Relaxed point defects in ZnGeAsP (Cc)

Each is one defect in a periodic cell, named by the atoms that it adds and removes. Nearby atoms may have rearranged, and its site needn't be the most stable one. Unless it was free, the lattice is the bulk crystal's, which may come from another functional.

One interstitial P atom (As12Ge12P13Zn12, charge -2, atomic moments summing to 0.5 μB), loosely relaxed in r2SCAN+rVV10:
49
Lattice="3.9056 7.8349 -5.4407 -3.9056 7.8349 5.4407 7.857 3.9175 5.4739" pbc="T T T"
Zn 1.951 6.707 -2.594
Ge 1.891 9.549 -2.167
As 3.896 10.794 -1.423
P 7.807 10.87 -1.364
P 3.914 6.95 -1.318
Zn 0.149 1.123 -0.113
Zn 3.929 12.818 -0.056
Zn 3.984 5.027 0.011
Zn 7.878 8.994 0.037
Zn 0.191 9.08 -0.048
Ge 3.98 8.876 0.05
Ge 7.837 12.744 0.07
As 9.949 12.343 1.145
P 1.966 1.005 1.346
As 1.96 4.947 1.346
P 5.834 12.729 1.344
As 1.89 12.815 1.337
P 5.893 4.943 1.377
P 2.033 8.842 1.384
As 5.923 8.827 1.47
P 9.717 8.828 1.485
P 8.423 15.092 2.413
Zn -1.87 6.729 2.647
Zn 2.02 2.913 2.698
Ge 1.959 6.936 2.73
Zn 1.98 10.776 2.686
Ge 5.829 10.878 2.741
Zn 5.784 14.672 2.661
Ge 1.877 14.783 2.732
Zn 5.947 6.798 2.816
P 3.883 10.923 4.043
P 0.016 6.927 4.054
P 7.893 6.966 4.106
As -0.025 10.842 4.062
As 7.788 10.918 4.142
As 3.852 14.799 4.114
As 3.923 6.934 4.158
P 7.416 14.993 4.369
Ge -0.045 8.837 5.411
Zn 4.042 9.064 5.424
Ge 7.769 8.863 5.478
Ge 3.9 12.772 5.456
Ge 7.67 16.883 5.551
As 1.956 8.901 6.758
As 5.94 12.701 6.79
P 5.857 8.743 6.856
Ge 5.847 14.701 8.142
Ge 1.91 10.873 8.162
As 3.975 10.873 9.436

One interstitial As atom (As13Ge12P12Zn12, charge +1), loosely relaxed in r2SCAN+rVV10:
49
Lattice="3.9056 7.8349 -5.4407 -3.9056 7.8349 5.4407 7.857 3.9175 5.4739" pbc="T T T"
Zn 2.044 6.752 -2.656
P 3.917 6.858 -1.268
As 3.844 10.796 -1.304
P 7.779 10.791 -1.307
Ge 3.864 8.797 0.037
Zn 3.997 12.817 0.043
Zn 4.014 4.952 0.077
Zn 0.086 8.934 0.109
Zn 7.915 8.896 0.072
Ge 7.743 12.7 0.052
Ge -0.017 12.566 0.153
As 1.981 4.893 1.38
P 5.923 4.9 1.437
P 2.003 8.773 1.437
As 5.863 8.875 1.377
As 2.016 12.654 1.436
P 5.869 12.747 1.428
P 9.821 8.789 1.451
As 9.721 12.718 1.472
As 2.053 16.504 1.462
Zn -1.67 6.738 2.661
Zn 5.882 6.855 2.681
Zn 1.921 2.946 2.789
Ge 2.031 6.864 2.762
Zn 2.062 10.654 2.798
Ge -1.984 10.827 2.798
Ge 5.852 10.851 2.782
Zn 5.943 14.624 2.812
Ge 9.725 14.757 2.796
Ge 1.942 14.571 2.887
P 7.784 7.279 3.981
P 0.155 6.847 4.105
As 0.043 10.78 4.147
As 7.864 10.94 4.138
As 3.979 6.874 4.159
P 3.964 10.799 4.157
As 3.953 14.675 4.205
P 7.844 14.684 4.18
P -2.605 8.193 4.735
Zn 7.452 5.595 5.415
Ge 0.149 8.756 5.476
Zn 4.038 8.907 5.5
Ge 7.843 8.972 5.489
Ge 3.934 12.669 5.538
P 5.945 8.787 6.817
As 2.078 8.834 6.924
As 5.903 12.74 6.919
Ge 1.883 10.861 8.242
As 4.002 10.392 9.442

One interstitial As atom (As13Ge12P12Zn12, charge +3), loosely relaxed in r2SCAN+rVV10:
49
Lattice="3.9056 7.8349 -5.4407 -3.9056 7.8349 5.4407 7.857 3.9175 5.4739" pbc="T T T"
Zn 2.014 6.767 -2.688
P 3.893 6.864 -1.316
As 3.884 10.78 -1.318
P 8.038 10.828 -1.201
Zn 4.029 4.942 0.011
Ge 7.782 12.785 0.033
Zn 4.004 12.903 0.018
Ge 3.903 8.732 0.054
Zn 0.042 8.924 0.061
Zn 7.902 8.87 0.069
As 1.945 4.966 1.336
P 5.898 4.901 1.391
P 1.974 8.807 1.364
As 5.897 8.832 1.41
P 9.791 8.817 1.424
As 1.965 12.717 1.356
P 5.883 12.748 1.38
P 1.975 16.576 1.366
As 0.341 2.687 1.491
As 9.748 12.759 1.473
Zn -1.846 6.819 2.681
Zn 5.912 6.791 2.735
Zn 2.059 10.698 2.736
Ge 5.812 10.852 2.727
Zn 5.887 14.635 2.74
Ge 1.926 6.953 2.779
Ge 1.887 14.659 2.797
Ge 9.604 14.806 2.835
Zn 2.362 2.899 2.895
As 0.007 10.831 4.04
P -0.002 6.925 4.082
As 3.931 6.924 4.113
P 7.846 6.949 4.096
P 3.935 10.832 4.109
As 7.822 10.917 4.066
As 3.905 14.731 4.115
P 7.74 14.722 4.182
Zn 7.766 4.792 5.244
Ge 0.003 8.859 5.379
Ge 7.76 8.928 5.381
Zn 3.966 8.945 5.472
Ge 3.881 12.721 5.457
Ge 7.778 16.606 5.522
As 1.936 8.81 6.819
P 5.889 8.837 6.827
As 5.863 12.747 6.839
Ge 1.971 10.819 8.13
Ge 5.859 14.74 8.176
As 3.97 10.651 9.463

One interstitial As atom (As13Ge12P12Zn12, charge -1), loosely relaxed in r2SCAN+rVV10:
49
Lattice="3.9056 7.8349 -5.4407 -3.9056 7.8349 5.4407 7.857 3.9175 5.4739" pbc="T T T"
Zn 1.959 6.843 -2.632
P 3.931 6.944 -1.352
As 3.854 10.763 -1.409
P 7.83 10.814 -1.429
Zn 3.815 12.816 -0.112
Zn 0.185 1.327 -0.014
Zn 3.944 5.019 -0.03
Ge 3.893 8.821 0.021
Zn 7.938 8.967 -0.005
Ge 7.794 12.665 -0.048
Zn 0.06 8.892 0.236
Ge -0.103 13.183 0.228
As 9.904 12.514 1.146
P 5.782 12.572 1.167
As 1.915 4.923 1.306
P 2.019 8.834 1.438
As 5.909 8.795 1.366
P 9.738 8.901 1.475
As 1.945 12.814 1.457
Zn 5.84 14.382 2.601
Ge 9.814 14.398 2.59
Zn 1.997 2.916 2.695
Zn -1.931 6.621 2.732
Zn 5.91 6.754 2.699
Ge 1.91 6.884 2.719
Ge 5.841 10.814 2.704
Zn 2.023 10.752 2.783
Ge 1.979 14.812 2.781
As 7.885 16.203 3.613
P 7.88 13.912 3.729
P -0.012 6.928 4.047
P 7.846 6.978 4.019
As 3.91 6.865 4.088
As -0.037 10.824 4.067
P 3.949 10.803 4.106
As 3.997 14.746 4.13
As 7.791 10.88 4.173
Ge 0.028 8.83 5.426
Ge 7.76 8.805 5.385
Ge 3.897 12.716 5.444
Zn 4.014 8.893 5.482
P 1.953 12.717 6.748
P 5.919 8.645 6.834
P -1.885 8.838 6.801
As 2.025 8.764 6.903
As 5.843 12.702 6.889
Ge 5.859 14.767 8.14
Ge 1.976 10.862 8.169
As 3.976 11.151 9.532

One interstitial As atom (As13Ge12P12Zn12, charge -3), loosely relaxed in r2SCAN+rVV10:
49
Lattice="3.9056 7.8349 -5.4407 -3.9056 7.8349 5.4407 7.857 3.9175 5.4739" pbc="T T T"
Zn 2.098 6.888 -2.668
Ge 1.973 11.525 -2.051
P 7.828 10.741 -1.503
P 3.99 6.843 -1.326
As 4.029 10.672 -1.154
Ge 7.895 12.574 -0.069
Zn 3.908 4.874 -0.03
Zn 7.922 8.923 -0.023
Ge 3.944 8.676 0.109
Zn -0.009 8.779 0.054
Zn 4.131 12.746 0.151
As 9.935 12.523 1.183
As 1.839 4.834 1.324
As 1.924 12.754 1.317
P 1.97 8.704 1.362
As 5.959 8.757 1.428
P 6.063 12.714 1.413
P 9.749 8.949 1.469
Zn 1.952 10.692 2.61
Zn 1.951 2.812 2.664
Zn 6.017 6.694 2.743
Ge 1.976 6.803 2.71
Ge 5.945 10.814 2.736
Ge 1.975 14.724 2.712
Zn 6.114 14.623 2.764
Zn -1.78 6.069 3.139
P 3.884 10.868 3.88
P 7.942 6.896 4.029
As -0.048 10.732 3.993
As 3.979 6.846 4.1
As 7.965 10.786 4.053
As 4.008 14.71 4.064
P 0.132 6.797 4.17
P 7.835 14.695 4.345
Zn 7.994 4.932 5.257
Ge -0.022 8.76 5.409
Zn 3.949 8.996 5.355
Ge 3.933 12.669 5.37
Ge 7.623 8.767 5.479
Ge 7.676 16.692 5.525
P 5.814 9.943 6.371
As 5.868 7.108 6.591
P -1.96 8.752 6.733
P 1.974 12.694 6.72
As 1.994 8.782 6.766
As 5.835 12.416 6.882
Ge 5.811 14.697 7.962
Ge 1.981 10.8 8.08
As 3.976 10.735 9.454

One interstitial As atom (As13Ge12P12Zn12, charge +2, atomic moments summing to 0.6 μB), loosely relaxed in r2SCAN+rVV10:
49
Lattice="3.9056 7.8349 -5.4407 -3.9056 7.8349 5.4407 7.857 3.9175 5.4739" pbc="T T T"
Zn 2.037 6.718 -2.625
P 3.922 6.854 -1.274
As 3.875 10.771 -1.315
P 7.809 10.789 -1.305
Ge -0.014 5.025 0.047
Ge 3.878 8.781 0.041
Zn 3.99 12.789 0.042
Zn 4.013 4.955 0.067
Zn 0.087 8.93 0.102
Zn 7.914 8.893 0.071
Ge 7.719 12.7 0.051
Ge -0.016 12.581 0.162
As 1.993 4.891 1.385
P 5.923 4.914 1.42
P 2.003 8.777 1.424
P 9.814 8.788 1.449
As 5.875 8.868 1.388
As 2.014 12.645 1.431
P 5.855 12.74 1.433
As 2.075 16.504 1.416
As 9.659 12.689 1.521
Zn -1.708 6.747 2.685
Zn 5.877 6.848 2.699
Ge 2.014 6.872 2.747
Zn 1.959 2.936 2.778
Zn 2.069 10.647 2.792
Ge -1.954 10.815 2.775
Ge 5.848 10.843 2.783
Zn 5.943 14.61 2.815
Ge 9.729 14.745 2.822
Ge 1.93 14.568 2.862
P 7.809 7.233 3.983
P 0.149 6.847 4.13
As 0.058 10.785 4.141
As 3.958 6.877 4.166
P 3.963 10.8 4.152
As 7.851 10.904 4.153
As 3.945 14.697 4.179
P 7.839 14.702 4.187
P -2.567 8.327 4.649
Zn 7.349 5.582 5.46
Ge 0.207 8.769 5.472
Zn 4.056 8.92 5.5
Ge 3.921 12.686 5.506
As 2.112 8.827 6.94
P 5.944 8.774 6.854
As 5.892 12.738 6.89
Ge 1.885 10.878 8.207
As 3.986 10.485 9.493

One interstitial As atom (As13Ge12P12Zn12, charge -2, atomic moments summing to 0.5 μB), loosely relaxed in r2SCAN+rVV10:
49
Lattice="3.9056 7.8349 -5.4407 -3.9056 7.8349 5.4407 7.857 3.9175 5.4739" pbc="T T T"
Zn 2.118 6.809 -2.675
Ge 2.007 11.545 -2.056
P 7.825 10.71 -1.513
P 3.993 6.829 -1.319
As 4.041 10.666 -1.156
Zn 0.099 1.042 -0.12
Ge 7.847 12.538 -0.098
Zn 3.945 4.878 -0.005
Zn 7.917 8.894 -0.028
Ge 3.936 8.67 0.101
Zn -0.022 8.845 0.087
Zn 4.102 12.75 0.136
As 9.835 12.492 1.22
As 1.875 4.846 1.336
As 1.923 12.75 1.321
P 1.954 16.577 1.315
P 1.969 8.713 1.364
As 5.953 8.755 1.421
P 6.033 12.717 1.392
P 9.742 8.891 1.462
Zn 1.943 10.699 2.614
Zn 1.949 2.807 2.662
Zn 6.02 6.712 2.748
Ge 1.952 6.823 2.72
Ge 5.908 10.815 2.71
Zn 6.105 14.627 2.746
Ge 1.978 14.71 2.725
Zn -1.796 6.106 3.12
P 3.871 10.862 3.888
As -0.042 10.737 4.016
As 7.951 10.903 4.01
As 3.972 6.805 4.079
P 7.916 6.921 4.085
As 4.016 14.686 4.063
P 0.116 6.809 4.171
P 7.845 14.719 4.304
Zn 3.934 8.958 5.284
Ge -0.021 8.763 5.421
Ge 7.761 8.905 5.366
Ge 3.944 12.656 5.385
Ge 7.686 16.687 5.523
P 5.853 9.819 6.328
As 5.927 7.092 6.561
P 2.001 12.698 6.74
As 2.011 8.791 6.761
As 5.833 12.42 6.916
Ge 5.812 14.678 8.023
Ge 1.988 10.802 8.091
As 3.967 10.768 9.493

One interstitial Zn atom (As12Ge12P12Zn13, charge +2), loosely relaxed in r2SCAN+rVV10:
49
Lattice="3.9056 7.8349 -5.4407 -3.9056 7.8349 5.4407 7.857 3.9175 5.4739" pbc="T T T"
Zn 2.028 6.703 -2.681
Ge 1.899 10.82 -2.586
P 3.92 6.89 -1.349
P 7.803 10.738 -1.331
As 3.925 10.78 -1.295
Zn 0.102 1.05 0.003
Ge 0.087 4.954 -0.006
Zn 4.001 4.996 0.008
Ge 3.868 8.764 0.028
Zn 7.863 8.84 0.03
Zn 0.051 8.933 0
Ge 7.655 12.601 0.036
Zn 3.931 12.815 0.042
As 2.018 4.9 1.409
P 1.951 8.844 1.36
As 5.859 8.79 1.409
As 1.928 12.731 1.393
P 5.81 12.694 1.43
As 9.723 12.745 1.416
P 1.967 16.635 1.388
Zn 1.994 2.854 2.744
Zn 5.927 6.76 2.709
Ge 1.803 6.943 2.655
Ge 1.914 14.731 2.732
Zn -1.956 6.856 2.76
Zn 2.019 10.715 2.76
Ge 5.809 10.786 2.758
Zn 5.907 14.601 2.769
As 3.788 6.779 4.083
P -0.027 6.862 4.094
P 7.94 6.929 4.108
As -0.005 10.79 4.108
P 3.923 10.759 4.127
As 7.839 10.85 4.09
As 3.897 14.666 4.117
P 7.805 14.751 4.133
Zn 5.874 6.923 5.373
Ge -0.058 8.775 5.441
Zn 3.919 8.868 5.494
Ge 3.867 12.67 5.465
Ge 7.804 16.639 5.485
P 1.978 12.683 6.839
As 5.884 12.713 6.803
P 5.882 16.636 6.803
As 1.922 8.778 6.851
P 5.956 8.786 6.859
Ge 5.927 14.725 8.113
Ge 1.893 10.789 8.187
As 3.888 10.795 9.555

One interstitial Ge atom (As12Ge13P12Zn12, charge +2), loosely relaxed in r2SCAN+rVV10:
49
Lattice="3.9056 7.8349 -5.4407 -3.9056 7.8349 5.4407 7.857 3.9175 5.4739" pbc="T T T"
Zn 1.999 6.764 -2.732
P 3.882 6.871 -1.357
As 3.867 10.772 -1.314
P 7.968 10.799 -1.257
Zn 3.995 4.953 -0.025
Ge 3.864 8.737 0.029
Zn 0.023 8.897 0.03
Zn 7.878 8.858 0.043
Ge 7.755 12.745 0.003
Zn 3.956 12.863 0.002
As 1.951 4.942 1.33
P 5.852 12.74 1.349
P 1.954 16.577 1.339
Ge 0.207 2.776 1.403
P 1.945 8.796 1.352
As 5.864 8.811 1.383
P 9.776 8.797 1.393
As 1.934 12.71 1.351
As 9.741 12.727 1.4
Zn -1.865 6.794 2.657
Zn 5.912 6.769 2.712
Ge 1.905 6.928 2.74
Zn 2.022 10.689 2.714
Ge 5.788 10.84 2.691
Zn 5.87 14.626 2.716
Ge 1.877 14.683 2.742
Ge 9.608 14.762 2.81
Zn 2.243 2.862 2.866
As -0.012 10.794 4.048
As 7.807 10.904 4.02
P -0.015 6.894 4.06
As 3.914 6.888 4.079
P 7.838 6.92 4.063
P 3.913 10.808 4.08
As 3.883 14.709 4.091
P 7.728 14.698 4.151
Zn 7.834 4.764 5.26
Ge 7.768 8.923 5.348
Ge -0.034 8.806 5.387
Zn 3.962 8.91 5.437
Ge 3.863 12.699 5.431
Ge 7.768 16.586 5.488
As 1.932 8.798 6.788
P 5.878 8.814 6.796
P 1.969 12.714 6.798
As 5.847 12.728 6.817
Ge 1.935 10.802 8.113
Ge 5.853 14.726 8.156
As 3.945 10.635 9.431

One interstitial Ge atom (As12Ge13P12Zn12, charge +1, atomic moments summing to 0.5 μB), loosely relaxed in r2SCAN+rVV10:
49
Lattice="3.9056 7.8349 -5.4407 -3.9056 7.8349 5.4407 7.857 3.9175 5.4739" pbc="T T T"
Zn 2.009 6.777 -2.742
As 3.876 10.783 -1.366
P 3.878 6.853 -1.347
P 7.971 10.796 -1.246
Zn 3.95 4.948 0.012
Ge 3.853 8.762 -0.004
Zn 0.005 8.91 0.034
Ge 7.755 12.745 0.02
Zn 3.953 12.858 -0.033
Zn 7.875 8.849 0.05
P 1.943 8.847 1.335
As 1.936 12.662 1.338
P 5.831 12.743 1.342
Ge 0.288 2.818 1.355
As 1.926 4.94 1.388
As 5.843 8.826 1.376
P 9.779 8.794 1.399
As 9.772 12.724 1.366
P 1.948 16.556 1.368
Zn -1.838 6.767 2.662
Zn 5.889 6.783 2.709
Ge 1.921 6.977 2.718
Zn 2.016 10.689 2.728
Ge 5.782 10.851 2.695
Ge 1.874 14.63 2.729
Zn 5.852 14.623 2.724
Ge 9.613 14.747 2.782
Zn 2.264 2.816 2.862
P 7.824 6.935 4.041
As 7.819 10.927 4.001
P 0.008 6.915 4.061
As 3.911 6.897 4.103
As -0.016 10.793 4.066
P 3.909 10.807 4.093
As 3.863 14.691 4.103
P 7.707 14.693 4.146
Zn 7.841 4.782 5.243
Ge 7.774 8.947 5.336
Ge -0.05 8.799 5.408
Zn 3.977 8.915 5.464
Ge 3.858 12.695 5.451
Ge 7.763 16.564 5.484
As 1.929 8.799 6.795
P 5.909 8.806 6.786
P 1.956 12.708 6.811
As 5.843 12.713 6.837
Ge 1.946 10.798 8.13
Ge 5.85 14.725 8.162
As 3.968 10.631 9.437

P in place of one Zn atom (As12Ge12P13Zn11, charge +3), relaxed in r2SCAN+rVV10:
48
Lattice="3.9056 7.8349 -5.4407 -3.9056 7.8349 5.4407 7.857 3.9175 5.4739" pbc="T T T"
Zn 2.047 6.687 -2.695
Ge 1.975 10.863 -2.68
P 7.821 10.77 -1.37
P 3.913 6.886 -1.335
As 3.941 10.784 -1.284
Ge 7.764 12.692 -0.075
P 0.028 1.038 0.005
Zn 3.956 4.978 -0.002
Ge 3.895 8.76 0.045
Zn 0.083 8.895 -0.012
Zn 7.89 8.881 0.006
Zn 4.042 12.844 0.032
Ge -0.01 12.655 0.08
P 1.893 0.979 1.313
As 1.966 4.895 1.381
P 1.974 8.803 1.36
As 5.914 8.783 1.407
As 2.011 12.718 1.382
P 5.959 12.701 1.404
As 9.813 12.693 1.398
Zn 1.967 2.897 2.73
Zn 5.902 6.737 2.742
Zn -1.826 6.838 2.695
Ge 1.928 6.914 2.711
Zn 2.05 10.679 2.728
Ge 5.846 10.788 2.739
Zn 5.948 14.607 2.739
Ge 1.872 14.696 2.732
P 0.039 6.886 4.089
As 3.917 6.897 4.104
As 0.018 10.813 4.059
P 3.941 10.788 4.094
As 7.85 10.755 4.095
As 3.917 14.727 4.059
P 7.867 14.735 4.082
P 7.843 6.8 4.16
Ge -0.026 8.816 5.374
Ge 3.861 12.703 5.405
Ge 7.805 8.799 5.541
Zn 3.949 8.91 5.481
P 1.967 12.732 6.777
As 5.877 12.712 6.761
P 5.88 16.594 6.825
As 1.927 8.813 6.855
P 5.866 8.81 6.857
Ge 1.873 10.87 8.137
Ge 5.905 14.658 8.157
As 3.946 10.818 9.559

P in place of one Zn atom (As12Ge12P13Zn11, charge +1), loosely relaxed in r2SCAN+rVV10:
48
Lattice="3.9056 7.8349 -5.4407 -3.9056 7.8349 5.4407 7.857 3.9175 5.4739" pbc="T T T"
Zn 2.1 6.709 -2.785
P 7.82 10.77 -1.409
P 3.919 6.858 -1.325
As 3.914 10.781 -1.325
Ge 7.827 12.674 -0.075
Ge 3.883 8.767 0.026
Zn 7.891 8.883 -0.013
Zn 3.998 12.831 0.007
Zn 4.003 4.971 0.074
Zn 0.05 8.863 0.092
P 1.854 0.996 1.301
As 1.956 12.679 1.344
P 5.944 12.699 1.33
As 9.964 12.705 1.273
As 1.941 4.959 1.381
P 1.985 8.814 1.397
As 5.905 8.799 1.394
Zn 1.96 2.914 2.696
Ge 5.853 10.828 2.722
Zn 5.934 14.582 2.711
Ge 1.845 14.694 2.677
Ge 9.836 14.735 2.701
Zn -1.988 6.798 2.816
Zn 5.968 6.782 2.783
Ge 1.925 6.93 2.754
Zn 2.052 10.709 2.763
As 7.891 10.917 4.036
P 7.882 14.506 4.017
As 3.895 14.705 4.041
P -0.004 6.891 4.083
As 3.934 6.888 4.113
As 0.006 10.815 4.1
P 3.961 10.803 4.115
P 7.828 7.076 4.267
P 7.975 5.055 5.252
Ge -0.058 8.798 5.407
Ge 7.805 16.333 5.435
Zn 3.976 8.902 5.486
Ge 7.795 9.013 5.501
Ge 3.882 12.711 5.456
As 1.928 8.796 6.827
P 5.9 16.541 6.802
P 5.879 8.861 6.865
P 2.015 12.705 6.875
As 5.849 12.725 6.892
Ge 1.967 10.776 8.206
Ge 5.824 14.731 8.252
As 3.885 10.572 9.733

As in place of one Zn atom (As13Ge12P12Zn11, charge +3), relaxed in r2SCAN+rVV10:
48
Lattice="3.9056 7.8349 -5.4407 -3.9056 7.8349 5.4407 7.857 3.9175 5.4739" pbc="T T T"
Zn 2.038 6.682 -2.681
Ge 1.957 10.87 -2.676
P 7.83 10.774 -1.355
P 3.915 6.885 -1.337
As 3.936 10.781 -1.299
Ge 7.745 12.698 -0.067
As 0.026 1.039 0.016
Zn 3.961 4.978 -0.001
Ge 3.886 8.763 0.037
Zn 0.083 8.897 -0.008
Zn 7.89 8.879 0.011
Zn 4.016 12.835 0.019
Ge -0.018 12.645 0.075
As 1.968 4.895 1.376
P 1.972 8.803 1.361
As 5.905 8.795 1.395
As 2 12.715 1.381
P 5.928 12.707 1.395
P 1.992 16.638 1.38
As 9.731 12.691 1.453
Zn 1.987 2.907 2.743
Zn -1.822 6.833 2.688
Zn 5.898 6.751 2.724
Ge 1.93 6.91 2.708
Zn 2.048 10.68 2.728
Ge 5.84 10.796 2.733
Zn 5.946 14.607 2.737
Ge 1.895 14.682 2.752
P 0.039 6.88 4.083
As 3.92 6.894 4.098
P 7.841 6.888 4.097
As 0.019 10.809 4.066
P 3.941 10.791 4.093
As 7.839 10.769 4.1
As 3.931 14.716 4.079
P 7.861 14.729 4.089
Ge -0.004 8.803 5.374
Ge 3.866 12.696 5.419
Ge 7.809 8.816 5.533
Zn 3.961 8.909 5.469
As 1.946 8.807 6.844
P 5.87 8.809 6.848
P 1.969 12.726 6.784
As 5.883 12.714 6.769
P 5.883 16.6 6.823
Ge 1.869 10.854 8.131
Ge 5.913 14.672 8.149
As 3.945 10.75 9.515

Zn in place of one P atom (As12Ge12P11Zn13, charge +1), loosely relaxed in r2SCAN+rVV10:
48
Lattice="3.9056 7.8349 -5.4407 -3.9056 7.8349 5.4407 7.857 3.9175 5.4739" pbc="T T T"
Zn 2.015 6.731 -2.68
P 7.862 10.747 -1.351
As 3.835 10.754 -1.281
P 3.843 6.795 -1.228
Ge 3.864 8.723 0.05
Zn 7.905 8.838 0.015
Zn 0.071 8.911 -0.005
Ge 7.782 12.662 0.026
Zn 4.008 12.869 0.036
Zn 4.017 4.873 0.057
Zn 1.995 16.569 1.321
As 1.963 4.849 1.352
P 1.972 8.789 1.374
As 5.888 8.799 1.386
P 5.893 12.699 1.402
As 1.976 12.818 1.367
As 9.774 12.7 1.457
Zn -1.837 6.776 2.705
Zn 5.977 6.77 2.742
Ge 1.971 6.877 2.722
Zn 2.12 10.725 2.658
Zn 5.904 14.635 2.737
Ge 5.851 10.795 2.752
Ge 9.735 14.747 2.76
Zn 1.946 3.044 2.928
Ge 1.791 14.748 2.866
P 0.076 6.877 4.048
As 0.11 10.846 3.966
As 3.961 6.835 4.111
P 7.925 6.946 4.083
P 3.95 10.773 4.104
As 7.849 10.799 4.118
As 3.881 14.663 4.101
P 7.827 14.733 4.106
Zn 7.588 5.021 5.258
Ge -0.045 8.861 5.298
Ge 7.808 8.805 5.477
Zn 3.986 8.868 5.468
Ge 3.91 12.669 5.464
Ge 7.831 16.619 5.485
As 1.924 8.792 6.769
P 5.899 8.788 6.824
P 2.017 12.701 6.833
As 5.915 12.724 6.829
P 5.909 16.644 6.808
Ge 1.953 10.784 8.145
Ge 5.927 14.748 8.151
As 3.981 10.767 9.535

Zn in place of one P atom (As12Ge12P11Zn13, charge -1), relaxed in r2SCAN+rVV10:
48
Lattice="3.9056 7.8349 -5.4407 -3.9056 7.8349 5.4407 7.857 3.9175 5.4739" pbc="T T T"
Zn 2.05 6.785 -2.71
P 7.797 10.707 -1.414
P 3.913 6.814 -1.283
As 3.808 10.757 -1.318
Zn 4.019 4.889 0.005
Ge 3.843 8.733 0.007
Zn 7.927 8.836 0.018
Zn 0.052 8.937 0.003
Ge 7.721 12.634 -0.017
Ge -0.013 12.746 0.031
Zn 3.932 12.824 0.026
As 1.971 4.869 1.317
As 5.863 8.818 1.343
As 9.733 12.702 1.345
P 1.968 8.802 1.366
P 5.845 12.714 1.373
As 1.961 12.81 1.421
Zn 5.93 6.779 2.672
Ge 1.94 6.874 2.693
Zn 2.061 10.727 2.696
Ge 5.846 10.811 2.721
Zn 5.922 14.635 2.743
Ge 9.712 14.712 2.722
Zn 1.862 2.967 2.772
Zn -1.859 6.753 2.789
Ge 1.949 14.834 2.86
P 7.828 6.974 4.017
As 0.07 10.757 4.048
As 3.936 6.812 4.072
P 0.095 6.858 4.08
P 3.96 10.752 4.097
As 7.854 10.834 4.098
P 7.836 14.768 4.118
As 3.951 14.601 4.177
Ge 7.812 8.815 5.441
Zn 7.818 5.191 5.479
Ge -0.016 8.759 5.452
Zn 4.039 8.845 5.451
Ge 3.948 12.621 5.508
Zn -2.015 8.735 6.712
As 2.035 8.787 6.788
P 5.922 8.797 6.835
P 2.012 12.669 6.823
P 5.923 16.639 6.836
As 5.934 12.689 6.89
Ge 1.979 10.773 8.181
Ge 5.9 14.736 8.195
As 3.964 10.873 9.634

Zn in place of one P atom (As12Ge12P11Zn13, charge -3), relaxed in r2SCAN+rVV10:
48
Lattice="3.9056 7.8349 -5.4407 -3.9056 7.8349 5.4407 7.857 3.9175 5.4739" pbc="T T T"
Zn 2.027 6.789 -2.701
P 7.782 10.767 -1.36
P 3.882 6.802 -1.267
As 3.882 10.816 -1.249
Zn -0.011 1.158 0.034
Zn 3.982 4.883 0.046
Ge 3.83 8.757 0.004
Zn 7.875 8.839 -0.023
Zn 0.025 8.939 0.009
Ge 7.77 12.658 0.043
Zn 3.886 12.857 0.074
Zn 1.856 1.075 1.418
As 1.964 4.898 1.402
P 1.949 8.829 1.367
As 5.845 8.795 1.368
P 9.776 8.807 1.386
P 5.834 12.715 1.387
As 9.762 12.753 1.42
As 1.897 12.731 1.455
Zn 5.92 6.749 2.713
Ge 1.892 6.908 2.691
Zn 2.023 10.708 2.745
Ge 5.824 10.808 2.728
Ge 1.814 14.826 2.713
Zn 1.956 2.944 2.786
Zn -1.9 6.754 2.789
Zn 5.894 14.634 2.75
Ge 9.776 14.735 2.799
As 3.904 6.819 4.073
P 0.039 6.878 4.085
P 7.823 6.923 4.07
As 0.029 10.729 4.097
P 3.945 10.748 4.121
As 7.83 10.808 4.121
As 3.847 14.62 4.102
P 7.822 14.763 4.115
Ge -0.166 8.739 5.509
Zn 4.016 8.823 5.47
Ge 7.822 8.783 5.485
Ge 3.911 12.661 5.483
Ge 7.814 16.65 5.506
As 1.967 8.752 6.746
P 1.994 12.646 6.844
P 5.91 8.792 6.853
As 5.897 12.707 6.89
Ge 1.928 10.713 8.174
Ge 5.876 14.75 8.213
As 3.915 10.85 9.615

Zn in place of one P atom (As12Ge12P11Zn13, charge -2, atomic moments summing to 0.5 μB), relaxed in r2SCAN+rVV10:
48
Lattice="3.9056 7.8349 -5.4407 -3.9056 7.8349 5.4407 7.857 3.9175 5.4739" pbc="T T T"
Zn 5.751 8.831 -4.08
Zn 2.031 6.785 -2.7
P 7.785 10.748 -1.367
P 3.888 6.811 -1.266
As 3.837 10.783 -1.29
Zn 3.987 4.888 0.032
Ge 3.822 8.748 0.013
Zn 7.881 8.841 0.011
Zn 0.024 8.937 0.012
Ge 7.731 12.65 0.031
Zn 3.901 12.829 0.054
As 1.954 4.885 1.368
P 1.943 8.807 1.375
As 5.836 8.803 1.37
P 9.789 8.804 1.397
P 5.825 12.714 1.395
As 9.737 12.726 1.388
As 1.921 12.756 1.444
Zn 5.907 6.758 2.704
Ge 1.904 6.887 2.705
Zn 2.028 10.707 2.727
Ge 5.823 10.807 2.738
Zn 1.913 2.946 2.781
Zn -1.892 6.761 2.801
Zn 5.897 14.638 2.756
Ge 9.731 14.724 2.762
Ge 1.873 14.818 2.79
P 7.809 6.959 4.048
As 3.906 6.818 4.09
P 0.056 6.867 4.097
As 0.037 10.741 4.083
P 3.938 10.751 4.119
As 7.833 10.819 4.115
P 7.819 14.765 4.123
As 3.886 14.614 4.15
Zn 7.811 5.14 5.488
Ge -0.111 8.748 5.496
Zn 4.017 8.837 5.474
Ge 7.806 8.804 5.474
Ge 3.917 12.643 5.505
Ge 7.816 16.658 5.512
As 1.986 8.774 6.775
P 1.991 12.654 6.841
P 5.906 8.801 6.856
As 5.903 12.703 6.9
Ge 1.942 10.743 8.188
Ge 5.875 14.746 8.215
As 3.924 10.866 9.633
